Relaxed structures: Fd-3m LaNi2(111) on Fm-3m CaF2(111)

4 cells of LaNi2(111) on 7 of CaF2(111), with [1-10] along [2-31]; the film is strained by −1.3% and −1.3% in the plane and +1.6% along its normal. The learned potential PET-MAD placed the film on the substrate, for up to three pairs of terminations. DFT then relaxed up to 6 Å on each side of the interface, with the rest of the substrate held and the rest of the film rigid, and the same atoms of each slab alone.

The interface (42 Ca, 84 F, 24 La and 48 Ni atoms), relaxed in r2SCAN+rVV10:
198
Lattice="-1.9187 9.9698 0 -7.6747 -6.6465 0 0 0 44.8" pbc="T T F"
F -5.752 -3.321 6.593
F -7.67 0.002 6.593
F -3.833 0.002 6.593
F -9.589 3.325 6.593
F -5.752 3.325 6.593
F -1.914 3.325 6.593
F -3.833 6.649 6.593
Ca -7.673 -2.217 7.402
Ca -3.835 -2.217 7.402
Ca -5.754 1.106 7.402
Ca -1.917 1.106 7.402
Ca -7.673 4.429 7.402
Ca -3.835 4.429 7.402
Ca -1.917 7.753 7.402
F -7.67 -4.431 8.193
F -5.752 -1.108 8.193
F -1.914 -1.108 8.193
F -7.67 2.216 8.193
F -3.833 2.216 8.193
F -5.752 5.539 8.193
F -1.914 5.539 8.193
F -7.674 -2.216 9.735
F -3.837 -2.216 9.735
F -5.756 1.107 9.735
F -1.918 1.107 9.735
F -7.674 4.431 9.735
F -3.837 4.43 9.735
F -1.918 7.754 9.735
Ca -7.678 -4.432 10.519
Ca -5.76 -1.108 10.519
Ca -1.922 -1.108 10.519
Ca -7.678 2.215 10.519
Ca -3.841 2.215 10.519
Ca -5.76 5.538 10.519
Ca -1.922 5.538 10.519
F -5.756 -3.325 11.307
F -7.675 -0.002 11.307
F -3.837 -0.002 11.307
F -5.756 3.322 11.307
F -1.919 3.322 11.307
F -3.837 6.645 11.307
F -1.919 9.968 11.307
F -7.675 -4.431 12.879
F -5.756 -1.108 12.879
F -1.919 -1.108 12.879
F -7.675 2.216 12.879
F -3.837 2.216 12.879
F -5.756 5.539 12.879
F -1.919 5.539 12.879
Ca -5.756 -3.323 13.662
Ca -7.675 0 13.662
Ca -3.837 0 13.662
Ca 0 0 13.662
Ca -5.756 3.323 13.662
Ca -1.919 3.323 13.662
Ca -3.837 6.646 13.662
F -7.675 -2.216 14.445
F -3.837 -2.216 14.445
F -5.756 1.108 14.445
F -1.919 1.108 14.445
F -7.675 4.431 14.445
F -3.837 4.431 14.445
F -1.919 7.754 14.445
F -5.756 -3.323 16.012
F -7.675 0 16.012
F -3.837 0 16.012
F 0 0 16.012
F -5.756 3.323 16.012
F -1.919 3.323 16.012
F -3.837 6.646 16.012
Ca -7.675 -2.216 16.795
Ca -3.837 -2.216 16.795
Ca -5.756 1.108 16.795
Ca -1.919 1.108 16.795
Ca -7.675 4.431 16.795
Ca -3.837 4.431 16.795
Ca -1.919 7.754 16.795
F -7.675 -4.431 17.578
F -5.756 -1.108 17.578
F -1.919 -1.108 17.578
F -7.675 2.216 17.578
F -3.837 2.216 17.578
F -5.756 5.539 17.578
F -1.919 5.539 17.578
F -7.675 -2.218 19.119
F -5.752 1.071 19.135
F -7.708 4.445 19.137
F -3.806 4.454 19.135
F -3.838 -2.2 19.156
F -1.901 1.099 19.156
F -1.931 7.746 19.157
Ca -7.655 -4.425 19.925
Ca -5.773 -1.096 19.922
Ca -1.917 -1.109 19.88
Ca -7.633 2.194 19.943
Ca -3.837 2.259 19.936
Ca -5.793 5.517 19.94
Ca -1.921 5.517 19.924
F -5.75 3.327 20.545
F -5.79 -3.258 20.722
F -7.716 -0.066 20.72
F -3.842 0.045 20.734
F -9.548 3.301 20.748
F -1.845 3.318 20.723
F -3.874 6.622 20.743
F -1.926 -1.102 22.187
F -7.33 2.045 22.231
F -3.853 2.546 22.233
F -6.047 5.347 22.236
F -7.614 -4.46 22.345
F -5.762 -1.042 22.34
F -1.974 5.493 22.342
Ca -3.807 -0.125 23.006
Ca -0.14 0.037 23.024
Ca -3.731 6.751 23.017
Ca -5.763 -3.309 23.105
Ca -7.683 -0.016 23.106
Ca -1.902 3.322 23.11
Ca -5.745 3.322 23.271
F -3.801 -2.359 23.74
F -2.064 1.148 23.744
F -1.802 7.859 23.716
F -7.673 -2.217 23.84
F -4.95 1.338 24.247
F -7.864 3.617 24.223
F -4.421 5.008 24.231
La -3.293 1.281 26.17
La -8.681 2.247 26.182
La -5.234 6.467 26.154
Ni -5.741 -4.319 26.41
La -7.671 -2.218 26.351
Ni -6.796 0.486 26.411
Ni -2.766 3.802 26.411
Ni -1.888 -1.13 26.47
Ni -6.18 1.95 28.224
Ni -4.337 3.603 28.224
Ni -6.696 4.377 28.217
Ni -7.196 -4.752 28.252
Ni -5.297 -3.005 28.314
Ni -3.378 -1.358 28.302
Ni -5.7 -0.572 28.255
Ni -8.149 0.205 28.318
Ni -1.362 0.286 28.297
Ni -1.838 2.764 28.312
Ni -2.387 5.278 28.26
Ni -2.854 7.683 28.299
La -3.829 1.099 29.612
La -8.599 2.762 29.622
La -4.772 6.063 29.596
La -7.659 -2.236 29.742
Ni -5.736 3.313 30.343
Ni -4.78 -1.683 30.388
Ni -0.942 1.659 30.386
Ni -1.884 6.633 30.389
La -5.714 -4.465 30.883
La -1.893 -1.116 30.889
La -6.67 0.568 30.885
La -2.892 3.876 30.888
Ni -7.65 -6.105 32.467
Ni -8.133 -3.615 32.466
Ni -3.813 -2.782 32.467
Ni -6.216 -1.95 32.468
Ni -8.61 -1.12 32.467
Ni -4.296 -0.292 32.466
Ni -9.093 1.37 32.466
Ni -2.379 1.373 32.468
Ni -4.772 2.203 32.467
Ni -7.175 3.034 32.468
Ni -5.255 4.693 32.466
Ni -3.338 6.358 32.468
La -5.732 -4.445 34.038
La -1.895 -1.121 34.038
La -6.691 0.54 34.038
La -2.854 3.863 34.038
Ni -7.649 -2.229 34.559
Ni -3.812 1.094 34.559
Ni -8.608 2.755 34.559
Ni -4.771 6.079 34.559
La -4.77 -1.676 35.118
La -0.933 1.647 35.118
La -5.729 3.309 35.118
La -1.892 6.632 35.118
Ni -6.694 -3.32 36.697
Ni -7.167 -0.858 36.694
Ni -2.857 0.003 36.697
Ni -5.23 0.823 36.698
Ni -7.653 1.665 36.697
Ni -3.33 2.465 36.694
Ni -8.127 4.127 36.694
Ni -1.393 4.146 36.698
Ni -3.816 4.988 36.697
Ni -6.189 5.808 36.698
Ni -4.289 7.45 36.694
Ni -2.352 9.131 36.698
La -4.758 -1.66 38.246
La -0.921 1.663 38.246
La -5.718 3.325 38.246
La -1.88 6.648 38.246

The strained slab of Fd-3m LaNi2(111) alone (24 La and 48 Ni atoms), relaxed in r2SCAN+rVV10:
72
Lattice="-1.9187 9.9698 0 -7.6747 -6.6465 0 0 0 25.6" pbc="T T F"
La -7.649 -2.222 6.743
La -3.806 1.111 6.742
La -8.597 2.765 6.742
La -4.772 6.094 6.743
Ni -5.725 -4.449 6.937
Ni -1.888 -1.126 6.937
Ni -6.684 0.537 6.937
Ni -2.848 3.859 6.937
Ni -7.2 -4.727 8.738
Ni -5.232 -3.024 8.739
Ni -3.363 -1.403 8.738
Ni -5.697 -0.596 8.737
Ni -8.159 0.257 8.738
Ni -1.394 0.299 8.738
Ni -6.19 1.961 8.739
Ni -1.859 2.728 8.738
Ni -4.322 3.582 8.738
Ni -6.656 4.39 8.738
Ni -2.353 5.284 8.739
Ni -2.818 7.713 8.737
La -7.639 -2.227 10.163
La -3.802 1.095 10.163
La -8.599 2.757 10.163
La -4.761 6.081 10.163
Ni -4.76 -1.67 10.849
Ni -0.923 1.653 10.849
Ni -5.719 3.315 10.849
Ni -1.882 6.638 10.849
La -5.717 -4.433 11.361
La -1.879 -1.109 11.361
La -6.677 0.553 11.361
La -2.839 3.875 11.361
Ni -7.636 -6.104 12.942
Ni -8.119 -3.614 12.941
Ni -3.799 -2.781 12.942
Ni -6.202 -1.949 12.942
Ni -8.595 -1.119 12.942
Ni -4.282 -0.291 12.941
Ni -9.079 1.371 12.941
Ni -2.364 1.374 12.942
Ni -4.758 2.204 12.942
Ni -7.161 3.035 12.942
Ni -5.241 4.694 12.941
Ni -3.324 6.359 12.942
La -5.718 -4.444 14.513
La -1.88 -1.12 14.513
La -6.677 0.541 14.513
La -2.84 3.864 14.513
Ni -7.635 -2.228 15.034
Ni -3.797 1.095 15.034
Ni -8.594 2.756 15.034
Ni -4.757 6.08 15.034
La -4.756 -1.675 15.593
La -0.918 1.648 15.593
La -5.715 3.31 15.593
La -1.878 6.633 15.593
Ni -6.68 -3.319 17.172
Ni -7.153 -0.857 17.169
Ni -2.843 0.004 17.172
Ni -5.216 0.824 17.173
Ni -7.639 1.666 17.172
Ni -3.316 2.466 17.169
Ni -8.113 4.128 17.169
Ni -1.379 4.147 17.173
Ni -3.802 4.989 17.172
Ni -6.175 5.809 17.173
Ni -4.275 7.451 17.169
Ni -2.338 9.132 17.173
La -4.744 -1.659 18.721
La -0.907 1.664 18.721
La -5.704 3.326 18.721
La -1.866 6.649 18.721

The interface (42 Ca, 84 F, 24 La and 48 Ni atoms), relaxed in r2SCAN+rVV10:
198
Lattice="-1.9187 9.9698 0 -7.6747 -6.6465 0 0 0 46.08" pbc="T T F"
F -5.752 -3.321 7.115
F -7.67 0.002 7.115
F -3.833 0.002 7.115
F -9.589 3.325 7.115
F -5.752 3.325 7.115
F -1.914 3.325 7.115
F -3.833 6.649 7.115
Ca -7.673 -2.217 7.924
Ca -3.835 -2.217 7.924
Ca -5.754 1.106 7.924
Ca -1.917 1.106 7.924
Ca -7.673 4.429 7.924
Ca -3.835 4.429 7.924
Ca -1.917 7.753 7.924
F -7.67 -4.431 8.714
F -5.752 -1.108 8.714
F -1.914 -1.108 8.714
F -7.67 2.216 8.714
F -3.833 2.216 8.714
F -5.752 5.539 8.714
F -1.914 5.539 8.714
F -7.674 -2.216 10.256
F -3.837 -2.216 10.256
F -5.756 1.107 10.256
F -1.918 1.107 10.256
F -7.674 4.431 10.256
F -3.837 4.43 10.256
F -1.918 7.754 10.256
Ca -7.678 -4.432 11.04
Ca -5.76 -1.108 11.04
Ca -1.922 -1.108 11.04
Ca -7.678 2.215 11.04
Ca -3.841 2.215 11.04
Ca -5.76 5.538 11.04
Ca -1.922 5.538 11.04
F -5.756 -3.325 11.829
F -7.675 -0.002 11.829
F -3.837 -0.002 11.829
F -5.756 3.322 11.829
F -1.919 3.322 11.829
F -3.837 6.645 11.829
F -1.919 9.968 11.829
F -7.675 -4.431 13.4
F -5.756 -1.108 13.4
F -1.919 -1.108 13.4
F -7.675 2.216 13.4
F -3.837 2.216 13.4
F -5.756 5.539 13.4
F -1.919 5.539 13.4
Ca -5.756 -3.323 14.183
Ca -7.675 0 14.183
Ca -3.837 0 14.183
Ca 0 0 14.183
Ca -5.756 3.323 14.183
Ca -1.919 3.323 14.183
Ca -3.837 6.646 14.183
F -7.675 -2.216 14.966
F -3.837 -2.216 14.966
F -5.756 1.108 14.966
F -1.919 1.108 14.966
F -7.675 4.431 14.966
F -3.837 4.431 14.966
F -1.919 7.754 14.966
F -5.756 -3.323 16.533
F -7.675 0 16.533
F -3.837 0 16.533
F 0 0 16.533
F -5.756 3.323 16.533
F -1.919 3.323 16.533
F -3.837 6.646 16.533
Ca -7.675 -2.216 17.316
Ca -3.837 -2.216 17.316
Ca -5.756 1.108 17.316
Ca -1.919 1.108 17.316
Ca -7.675 4.431 17.316
Ca -3.837 4.431 17.316
Ca -1.919 7.754 17.316
F -7.675 -4.431 18.1
F -5.756 -1.108 18.1
F -1.919 -1.108 18.1
F -7.675 2.216 18.1
F -3.837 2.216 18.1
F -5.756 5.539 18.1
F -1.919 5.539 18.1
F -7.667 -2.207 19.667
F -3.835 -2.217 19.661
F -5.753 1.118 19.662
F -1.914 1.104 19.666
F -7.679 4.447 19.668
F -3.829 4.433 19.659
F -1.909 7.754 19.673
Ca -1.923 -1.114 20.425
Ca -7.659 2.23 20.436
Ca -3.835 2.221 20.441
Ca -1.901 5.531 20.441
Ca -5.765 5.553 20.449
Ca -7.665 -4.413 20.455
Ca -5.75 -1.105 20.454
F -7.634 0.026 21.246
F -3.85 -0.012 21.222
F -0.003 0.008 21.227
F -1.912 3.309 21.233
F -5.749 3.362 21.22
F -3.829 6.61 21.224
F -5.753 -3.287 21.26
F -1.965 -1.159 22.733
F -3.874 2.197 22.747
F -7.624 -4.374 22.807
F -7.615 2.267 22.777
F -1.824 5.514 22.754
F -5.827 5.579 22.82
F -5.739 -1.102 22.872
Ca -0.061 -0.027 23.508
Ca -3.756 6.594 23.525
Ca -3.8 -0.007 23.557
Ca -7.64 0.087 23.571
Ca -1.926 3.303 23.573
Ca -5.747 3.388 23.559
Ca -5.768 -3.299 23.674
F -1.923 1.1 24.202
F -3.816 4.415 24.212
F -1.9 7.763 24.192
F -3.716 -2.269 24.507
F -7.728 -2.125 24.522
F -5.623 1.222 24.496
F -7.802 4.392 24.507
La -4.585 1.853 26.923
La -3.239 -2.485 27.044
La -8.017 -1.497 27.044
La -8.461 4.064 27.027
Ni -5.021 -4.279 28.608
Ni -7.434 -3.495 28.643
Ni -5.507 -1.773 28.596
Ni -1.199 -0.949 28.645
Ni -3.622 -0.122 28.61
Ni -6.037 0.669 28.624
Ni -8.398 1.537 28.64
Ni -1.672 1.53 28.616
Ni -6.439 3.241 28.614
Ni -2.151 4.013 28.611
Ni -4.542 4.879 28.585
Ni -2.633 6.551 28.663
La -3.999 2.471 30.082
La -7.005 -5.934 30.195
La -3.079 -2.614 30.193
La -7.903 -0.857 30.186
Ni -5.015 -0.349 30.75
Ni -5.983 4.634 30.743
Ni -1.174 2.981 30.753
Ni -2.139 7.961 30.752
La -5.987 -3.118 31.287
La -2.192 0.212 31.298
La -6.888 1.909 31.303
La -3.082 5.192 31.316
Ni -7.894 -4.782 32.864
Ni -8.377 -2.292 32.863
Ni -4.056 -1.458 32.864
Ni -6.459 -0.627 32.865
Ni -8.853 0.203 32.864
Ni -4.539 1.032 32.863
Ni -9.336 2.693 32.863
Ni -2.622 2.696 32.865
Ni -5.015 3.526 32.864
Ni -7.418 4.358 32.865
Ni -5.499 6.017 32.863
Ni -3.581 7.681 32.865
La -5.973 -3.124 34.451
La -2.136 0.2 34.451
La -6.932 1.861 34.451
La -3.095 5.185 34.451
Ni -6.933 -5.893 34.93
Ni -3.096 -2.57 34.93
Ni -7.892 -0.909 34.93
Ni -4.055 2.415 34.93
La -5.013 -0.356 35.596
La -1.176 2.967 35.596
La -5.973 4.629 35.596
La -2.135 7.952 35.596
Ni -6.47 -4.551 37.048
Ni -4.491 -2.838 37.043
Ni -6.966 -1.982 37.047
Ni -2.633 -1.227 37.048
Ni -7.429 0.434 37.048
Ni -0.653 0.485 37.043
Ni -3.128 1.341 37.047
Ni -5.45 2.147 37.043
Ni -7.925 3.003 37.047
Ni -3.592 3.758 37.048
Ni -1.613 5.47 37.043
Ni -4.088 6.326 37.047
Ni -5.965 -3.118 38.84
Ni -2.127 0.206 38.84
Ni -6.924 1.867 38.84
Ni -3.087 5.191 38.84
La -5.022 -0.35 38.923
La -1.185 2.973 38.923
La -5.981 4.635 38.923
La -2.144 7.958 38.923

The strained slab of Fd-3m LaNi2(111) alone (24 La and 48 Ni atoms), relaxed in r2SCAN+rVV10:
72
Lattice="-1.9187 9.9698 0 -7.6747 -6.6465 0 0 0 25.6" pbc="T T F"
La -6.668 -5.263 6.832
La -2.892 -1.908 6.83
La -7.693 -0.263 6.833
La -3.795 3.053 6.83
Ni -4.936 -4.13 8.433
Ni -7.39 -3.278 8.432
Ni -5.452 -1.647 8.437
Ni -1.104 -0.806 8.431
Ni -3.559 0.047 8.435
Ni -5.902 0.856 8.431
Ni -8.354 1.708 8.434
Ni -1.616 1.677 8.436
Ni -6.413 3.338 8.436
Ni -2.057 4.179 8.434
Ni -4.512 5.029 8.431
Ni -2.574 6.662 8.436
La -6.933 -5.884 9.991
La -3.079 -2.566 9.99
La -7.874 -0.904 9.993
La -4.052 2.423 9.991
Ni -5.001 -0.338 10.564
Ni -1.165 2.986 10.563
Ni -5.961 4.647 10.563
Ni -2.123 7.97 10.564
La -5.955 -3.109 11.124
La -2.129 0.218 11.124
La -6.926 1.883 11.123
La -3.078 5.201 11.124
Ni -7.879 -4.772 12.678
Ni -8.362 -2.282 12.677
Ni -4.042 -1.449 12.678
Ni -6.445 -0.617 12.679
Ni -8.838 0.213 12.678
Ni -4.525 1.042 12.677
Ni -9.321 2.703 12.677
Ni -2.607 2.706 12.679
Ni -5.001 3.536 12.678
Ni -7.404 4.368 12.679
Ni -5.484 6.026 12.677
Ni -3.567 7.691 12.679
La -5.958 -3.114 14.266
La -2.121 0.21 14.266
La -6.918 1.871 14.266
La -3.08 5.194 14.266
Ni -6.918 -5.884 14.744
Ni -3.081 -2.56 14.744
Ni -7.878 -0.899 14.744
Ni -4.04 2.425 14.744
La -4.999 -0.346 15.41
La -1.161 2.977 15.41
La -5.958 4.639 15.41
La -2.121 7.962 15.41
Ni -6.455 -4.541 16.863
Ni -4.476 -2.828 16.858
Ni -6.951 -1.972 16.861
Ni -2.618 -1.217 16.863
Ni -7.415 0.444 16.863
Ni -0.639 0.495 16.858
Ni -3.114 1.351 16.861
Ni -5.435 2.157 16.858
Ni -7.91 3.013 16.861
Ni -3.577 3.768 16.863
Ni -1.598 5.48 16.858
Ni -4.073 6.336 16.861
Ni -5.95 -3.108 18.654
La -5.007 -0.34 18.737
Ni -2.113 0.216 18.654
Ni -6.91 1.877 18.654
La -1.17 2.983 18.737
La -5.967 4.645 18.737
Ni -3.072 5.2 18.654
La -2.129 7.968 18.737
